Relaxed surfaces of Mo2SiFe3 (P4332)

Miller indices refer to the conventional cell with roughly a = 6.7 Å. A slab's termination, or an adsorbate's site, needn't be the most stable one. Unless it was free, the lattice is the bulk crystal's, which may come from another functional.

A (110) slab (36 Fe, 24 Mo and 12 Si atoms, net moment 92.2 μB), relaxed in r2SCAN with the first 24 atoms held:
72
Lattice="6.7408 0 0 0 9.533 0 0 0 27.6982" pbc="T T F"
Fe 0.843 2.39 12.056
Si 4.213 4.766 12.056
Si 0.843 7.15 12.056
Fe 4.213 9.526 12.056
Mo 1.678 0 13.238
Si 5.898 1.192 13.248
Mo 3.378 2.383 13.238
Mo 1.693 4.777 13.248
Mo 3.363 7.139 13.248
Fe 5.903 3.578 13.252
Fe 5.898 5.958 13.255
Fe 5.893 8.338 13.252
Fe 0.848 2.387 14.436
Fe 4.218 4.763 14.443
Fe 0.837 7.153 14.443
Fe 4.208 9.529 14.436
Mo 6.734 0.01 15.631
Fe 2.528 1.192 15.624
Mo 5.063 2.373 15.631
Fe 2.533 3.571 15.628
Mo 0.007 4.766 15.642
Si 2.528 5.958 15.631
Mo 5.048 7.15 15.642
Fe 2.523 8.345 15.628
Fe 3.799 4.779 7.315
Fe 1.257 7.137 7.315
Si 1.105 2.448 7.435
Si 3.951 9.468 7.435
Fe 5.898 1.192 8.212
Fe 5.86 3.581 8.299
Fe 5.936 8.335 8.299
Si 5.898 5.958 8.49
Mo 1.679 0.058 8.604
Mo 3.376 2.325 8.604
Mo 1.627 4.732 8.645
Mo 3.429 7.184 8.645
Fe 4.215 4.735 9.628
Fe 0.841 7.181 9.628
Fe 4.341 0.009 9.717
Fe 0.714 2.374 9.717
Si 2.528 1.192 10.878
Mo 5.035 2.387 10.867
Fe 2.512 3.578 10.866
Mo 6.722 4.793 10.872
Fe 2.528 5.958 10.868
Mo 5.075 7.123 10.872
Fe 2.544 8.338 10.866
Mo 0.02 9.529 10.867
Si 0.853 2.389 16.843
Si 4.203 9.527 16.843
Fe 4.187 4.747 16.853
Fe 0.869 7.169 16.853
Si 5.898 5.958 17.936
Mo 1.691 0.012 18.014
Fe 5.898 1.192 17.976
Mo 3.364 2.371 18.014
Fe 5.879 3.566 17.993
Mo 1.652 4.766 18.022
Mo 3.403 7.15 18.022
Fe 5.917 8.35 17.993
Fe 0.793 2.403 19.323
Fe 4.183 4.775 19.333
Fe 0.873 7.141 19.333
Fe 4.262 9.513 19.323
Mo 0.141 0.031 20.087
Mo 4.915 2.352 20.087
Mo 0.075 4.777 20.072
Mo 4.981 7.139 20.072
Si 2.528 1.192 20.361
Fe 2.454 3.567 20.544
Fe 2.602 8.35 20.544
Fe 2.528 5.958 20.602

A (110) slab (36 Fe, 24 Mo and 12 Si atoms, net moment 93.7 μB), relaxed in r2SCAN:
72
Lattice="6.7408 0 0 0 9.533 0 0 0 28.8795" pbc="T T F"
Fe 1.201 7.201 7.347
Si 3.917 9.494 7.435
Fe 5.889 1.179 8.282
Fe 5.862 3.593 8.314
Fe 5.92 8.343 8.331
Si 5.9 5.982 8.522
Mo 3.35 2.279 8.687
Mo 1.648 4.809 8.728
Mo 3.418 7.18 8.686
Mo 1.687 9.521 8.683
Fe 0.798 2.384 9.532
Fe 4.172 4.727 9.52
Fe 4.313 0.008 9.735
Fe 0.838 7.181 9.667
Mo 5.026 2.386 10.85
Mo 0.016 0.002 10.885
Si 2.514 1.19 10.915
Fe 2.509 3.582 10.85
Mo 6.735 4.782 10.863
Fe 2.535 5.959 10.891
Mo 5.076 7.125 10.888
Fe 2.544 8.332 10.896
Fe 0.82 2.401 12.02
Si 4.22 4.747 12.027
Si 0.838 7.157 12.062
Fe 4.213 9.526 12.076
Si 5.899 1.196 13.243
Mo 3.376 2.392 13.245
Fe 5.901 3.574 13.242
Fe 5.895 5.951 13.249
Mo 1.671 0.005 13.251
Mo 1.696 4.778 13.251
Mo 3.362 7.125 13.255
Fe 5.891 8.339 13.264
Fe 4.202 0.005 14.437
Fe 0.853 2.39 14.428
Fe 0.832 7.145 14.442
Fe 4.224 4.759 14.451
Mo 6.732 0.025 15.625
Fe 2.524 1.199 15.631
Mo 5.067 2.372 15.628
Fe 2.531 3.576 15.638
Mo 0.005 4.758 15.635
Si 2.529 5.954 15.636
Mo 5.041 7.145 15.629
Fe 2.52 8.344 15.616
Fe 0.843 7.157 16.804
Si 4.208 9.526 16.818
Si 0.85 2.402 16.853
Fe 4.191 4.749 16.86
Mo 1.705 0.025 17.991
Fe 5.905 1.191 17.988
Mo 3.364 2.368 18.016
Fe 5.879 3.568 18.029
Mo 1.656 4.764 18.03
Si 5.884 5.96 17.965
Mo 3.387 7.148 17.995
Fe 5.914 8.351 17.983
Fe 0.943 7.142 19.144
Fe 4.208 9.501 19.213
Fe 4.168 4.766 19.347
Fe 0.802 2.422 19.359
Mo 5.019 2.341 20.151
Mo 6.72 4.871 20.192
Mo 5.058 7.161 20.196
Mo 0.048 9.503 20.193
Si 2.53 1.168 20.357
Fe 2.55 8.34 20.548
Fe 2.492 3.557 20.565
Fe 2.519 5.971 20.598
Si 0.546 7.188 21.445
Fe 4.571 9.482 21.532

A (111) slab (36 Fe, 24 Mo and 12 Si atoms, net moment 96.6 μB), relaxed in r2SCAN with the first 24 atoms held:
72
Lattice="9.533 0 0 4.7665 8.2558 0 0 0 24.8146" pbc="T T F"
Mo 4.766 2.752 11.182
Mo 9.523 2.758 11.199
Mo 7.16 6.886 11.199
Mo 11.916 6.868 11.199
Fe 2.38 1.382 11.681
Fe 7.146 1.37 11.681
Fe 4.774 5.504 11.681
Si 9.533 5.504 11.681
Mo 0 0 12.18
Mo 7.16 4.122 12.163
Mo 11.916 4.14 12.163
Mo 9.523 8.25 12.163
Si 2.383 0 13.627
Fe 7.142 0 13.627
Fe 1.195 2.07 13.627
Fe 3.575 2.068 13.621
Fe 5.954 2.062 13.621
Si 8.341 2.064 13.627
Fe 4.77 4.126 13.621
Fe 9.537 4.13 13.633
Si 3.575 6.192 13.627
Fe 5.962 6.186 13.627
Fe 8.341 6.188 13.633
Fe 10.721 6.194 13.633
Si 0 0 7.64
Fe 4.776 0.001 7.598
Mo 7.159 1.341 7.569
Mo 2.348 1.386 7.569
Fe 2.379 4.119 7.598
Fe 7.144 4.136 7.598
Mo 4.792 5.53 7.569
Mo 9.533 5.504 7.554
Mo 9.512 2.708 8.31
Mo 7.122 6.92 8.31
Mo 11.964 6.884 8.31
Mo 4.766 2.752 8.351
Fe 5.936 0.669 9.706
Fe 2.378 2.781 9.706
Fe 5.986 4.806 9.706
Fe 8.342 4.808 9.709
Fe 10.731 4.821 9.709
Fe 9.525 6.883 9.709
Fe 1.176 0.693 9.751
Si 3.585 0.68 9.75
Fe 8.345 0.672 9.751
Si 7.152 2.765 9.75
Si 3.563 4.811 9.75
Fe 4.779 6.891 9.751
Mo 0 0 15.082
Mo 4.757 0.032 15.069
Mo 2.416 4.12 15.069
Mo 7.127 4.103 15.069
Fe 9.566 2.717 15.574
Si 4.766 2.752 15.591
Fe 7.102 6.869 15.574
Fe 11.93 6.926 15.574
Mo 9.533 5.504 16.049
Mo 2.413 1.384 16.059
Mo 7.128 1.398 16.059
Mo 4.759 5.474 16.059
Si 8.334 3.507 17.374
Si 11.862 5.464 17.374
Si 8.403 7.541 17.374
Fe 9.429 1.362 17.539
Fe 10.733 3.418 17.48
Fe 7.126 5.508 17.48
Fe 13.172 7.485 17.539
Fe 10.74 7.586 17.48
Fe 5.998 7.665 17.539
Fe 4.676 1.378 17.595
Fe 6.001 3.36 17.595
Fe 3.622 3.517 17.595

A (100) slab (24 Fe, 16 Mo and 8 Si atoms, net moment 60.6 μB), relaxed in r2SCAN with the first 18 atoms held:
48
Lattice="6.7408 0 0 0 6.7408 0 0 0 27.2315" pbc="T T F"
Fe 0.837 0.848 11.51
Fe 2.523 2.528 11.505
Si 4.213 4.213 11.51
Fe 5.898 5.903 11.515
Mo 1.693 5.063 12.346
Mo 5.048 1.693 12.36
Si 2.528 0.843 13.196
Fe 0.843 2.533 13.19
Fe 5.903 4.218 13.196
Fe 4.218 5.898 13.201
Mo 0.007 0.007 14.045
Mo 3.378 3.363 14.031
Fe 4.213 0.837 14.886
Si 5.898 2.528 14.881
Fe 0.848 4.213 14.876
Fe 2.533 5.893 14.881
Mo 1.678 1.678 15.716
Mo 5.063 5.048 15.731
Mo 0.082 0.018 7.645
Mo 3.408 3.433 7.667
Fe 0.823 4.202 8.029
Fe 2.552 5.891 8.008
Fe 4.2 0.824 8.092
Si 5.941 2.55 8.103
Mo 1.662 1.662 8.997
Mo 5.106 5.02 9.023
Fe 5.88 0.829 9.832
Fe 4.22 2.505 9.844
Fe 2.531 4.229 9.798
Si 0.885 5.87 9.879
Mo 6.736 3.373 10.681
Mo 3.37 6.728 10.678
Si 0.832 5.927 16.545
Fe 5.888 0.836 16.577
Fe 4.191 2.529 16.567
Fe 2.52 4.205 16.574
Mo 6.725 3.376 17.37
Mo 3.366 6.72 17.377
Fe 0.793 0.845 18.315
Fe 2.503 2.563 18.314
Si 4.207 4.234 18.285
Fe 5.91 5.865 18.291
Mo 5.045 1.7 18.941
Mo 1.644 5.099 18.927
Si 2.607 0.748 19.814
Fe 0.868 2.499 20.008
Fe 5.972 4.136 19.986
Fe 4.325 5.988 19.952

A (211) slab (48 Fe, 32 Mo and 16 Si atoms, net moment 124.1 μB), relaxed in r2SCAN with the first 36 atoms held:
96
Lattice="9.533 0 0 0 11.6755 0 0 0 24.9138" pbc="T T F"
Fe 5.962 5.345 10.74
Fe 8.341 5.345 10.746
Fe 1.188 5.351 10.748
Si 3.575 5.351 10.742
Mo 7.15 0.013 11.43
Fe 0.007 1.459 11.43
Si 4.766 1.459 11.43
Mo 2.394 2.923 11.436
Mo 7.15 2.906 11.43
Fe 2.376 7.297 11.43
Si 7.15 7.297 11.43
Mo 2.394 11.671 11.424
Fe 1.188 9.243 12.112
Si 3.575 9.243 12.118
Fe 5.962 9.249 12.12
Fe 8.341 9.249 12.114
Mo 0 3.888 12.818
Mo 4.756 3.888 12.8
Fe 7.146 5.345 12.804
Fe 2.38 5.357 12.808
Mo 4.766 6.815 12.794
Mo 9.523 6.815 12.812
Fe 0.004 11.189 12.8
Fe 4.77 11.189 12.812
Fe 1.195 1.454 13.492
Fe 3.575 1.454 13.498
Fe 5.954 1.459 13.5
Si 8.341 1.459 13.494
Si 2.383 3.405 14.182
Fe 7.142 3.405 14.182
Mo 2.383 7.796 14.182
Mo 7.16 7.779 14.176
Si 0 9.243 14.182
Fe 4.774 9.243 14.182
Mo 2.383 10.69 14.182
Mo 7.16 10.707 14.188
Fe 2.328 1.612 7.172
Fe 7.163 1.616 7.157
Fe 4.692 7.244 7.306
Fe 0.217 7.27 7.307
Mo 4.751 2.771 7.546
Mo 9.494 0.062 7.625
Mo 4.756 0.22 7.55
Mo 9.53 2.876 7.588
Fe 5.988 9.227 7.873
Fe 1.215 9.261 7.915
Fe 3.639 9.254 7.946
Si 8.412 9.2 7.975
Fe 4.796 5.284 8.549
Fe 7.148 11.221 8.537
Si 9.516 5.343 8.577
Si 2.398 11.202 8.671
Mo 2.356 3.918 8.758
Mo 7.196 3.92 8.754
Mo 2.373 6.789 8.762
Mo 7.168 6.823 8.792
Fe 1.217 1.461 9.367
Fe 3.553 1.464 9.406
Fe 5.99 1.469 9.381
Si 8.308 1.461 9.437
Mo 9.529 7.765 10.049
Fe 2.387 9.232 10.016
Fe 7.134 9.279 10.021
Fe 0.01 3.415 10.083
Fe 4.764 3.404 10.059
Mo 4.781 7.76 10.053
Mo 0.006 10.702 10.061
Mo 4.751 10.708 10.076
Si 8.384 5.348 14.814
Fe 3.606 5.391 14.823
Fe 5.941 5.395 14.814
Fe 1.191 5.366 14.905
Fe 2.333 1.438 15.546
Mo 0.003 2.939 15.48
Mo 4.77 2.967 15.543
Mo 4.761 0.019 15.596
Fe 7.165 1.511 15.581
Mo 9.517 11.664 15.565
Fe 4.789 7.332 15.683
Fe 9.505 7.292 15.671
Si 3.511 9.309 16.213
Fe 1.186 9.228 16.323
Fe 8.3 9.241 16.354
Fe 5.922 9.294 16.357
Mo 2.495 3.955 16.72
Mo 7.159 3.952 16.729
Mo 7.147 6.736 16.653
Mo 2.466 6.779 16.652
Si 7.165 11.266 16.866
Fe 0.062 5.202 17.042
Si 4.815 5.251 16.982
Fe 2.333 11.272 16.971
Si 3.564 1.643 17.49
Fe 5.883 1.616 17.547
Fe 1.143 1.823 17.516
Fe 8.279 1.707 17.645

A (210) slab (48 Fe, 32 Mo and 16 Si atoms, net moment 124.4 μB), relaxed in r2SCAN with the first 38 atoms held:
96
Lattice="6.7408 0 0 0 15.073 0 0 0 27.3874" pbc="T T F"
Mo 5.063 3.758 11.425
Mo 1.678 11.308 11.418
Si 4.213 1.13 11.805
Fe 2.533 4.896 11.8
Fe 0.837 8.669 11.81
Si 5.898 12.435 11.805
Mo 0.007 6.026 12.192
Mo 3.378 13.569 12.172
Si 0.843 3.391 12.559
Si 2.528 7.16 12.559
Fe 4.208 10.926 12.554
Fe 5.903 14.698 12.563
Mo 1.693 0.763 12.939
Mo 5.048 8.287 12.945
Fe 5.898 1.882 13.319
Fe 4.213 5.645 13.31
Fe 2.523 9.425 13.31
Fe 0.848 13.193 13.31
Mo 3.363 3.005 13.686
Mo 6.734 10.561 13.692
Fe 4.218 0.372 14.068
Fe 5.893 4.14 14.068
Fe 0.843 7.92 14.068
Fe 2.528 11.684 14.059
Mo 1.678 5.279 14.433
Mo 5.063 12.802 14.44
Fe 0.837 2.64 14.824
Si 5.898 6.406 14.82
Si 4.213 10.174 14.82
Fe 2.533 13.94 14.815
Mo 3.378 7.54 15.187
Mo 0.007 15.07 15.206
Si 2.528 1.13 15.573
Fe 4.208 4.896 15.569
Fe 5.903 8.669 15.578
Si 0.843 12.435 15.573
Mo 5.048 2.258 15.96
Mo 1.693 9.807 15.953
Fe 5.985 13.799 7.28
Fe 5.856 1.108 7.942
Fe 4.279 12.366 7.974
Mo 3.545 14.961 8.006
Mo 1.545 2.195 8.736
Mo 5.072 9.874 8.716
Fe 0.836 14.677 8.704
Si 5.87 3.371 8.835
Fe 2.59 10.783 8.775
Si 4.005 7.18 8.862
Fe 5.914 5.688 9.346
Mo 6.711 12.005 9.31
Fe 4.15 1.909 9.428
Mo 3.423 4.557 9.381
Si 0.859 9.432 9.522
Si 2.499 13.135 9.552
Mo 5.018 14.329 9.954
Mo 1.723 6.785 10.091
Fe 0.878 4.242 10.173
Fe 5.94 7.884 10.203
Fe 2.509 0.378 10.326
Fe 4.2 11.693 10.275
Mo 6.736 1.533 10.69
Mo 3.35 9.031 10.657
Fe 0.829 13.96 11.03
Fe 2.527 2.643 11.071
Fe 4.287 6.408 11.076
Fe 5.886 10.151 11.081
Fe 2.516 3.413 16.296
Fe 0.932 7.153 16.3
Fe 5.898 10.925 16.314
Fe 4.196 14.685 16.348
Mo 6.718 4.54 16.735
Mo 3.361 12.036 16.68
Fe 5.871 13.189 17.05
Fe 0.822 1.869 17.11
Fe 4.196 9.366 17.115
Fe 2.568 5.675 17.192
Mo 5.064 6.8 17.329
Mo 1.649 14.316 17.418
Si 5.871 0.417 17.839
Si 4.232 4.127 17.85
Fe 0.857 11.679 17.862
Fe 2.554 7.871 18.04
Mo 0.056 9.049 18.048
Mo 3.326 1.553 18.075
Si 0.628 6.412 18.513
Fe 5.958 2.775 18.615
Si 2.548 10.183 18.609
Mo 1.705 3.661 18.664
Mo 5.01 11.364 18.74
Fe 4.174 13.969 18.67
Fe 4.639 8.711 19.333
Fe 0.879 1.171 19.423
Fe 2.496 12.453 19.439
Mo 0.138 13.579 19.394
Fe 0.451 10.848 20.015
Fe 2.571 14.81 20.119
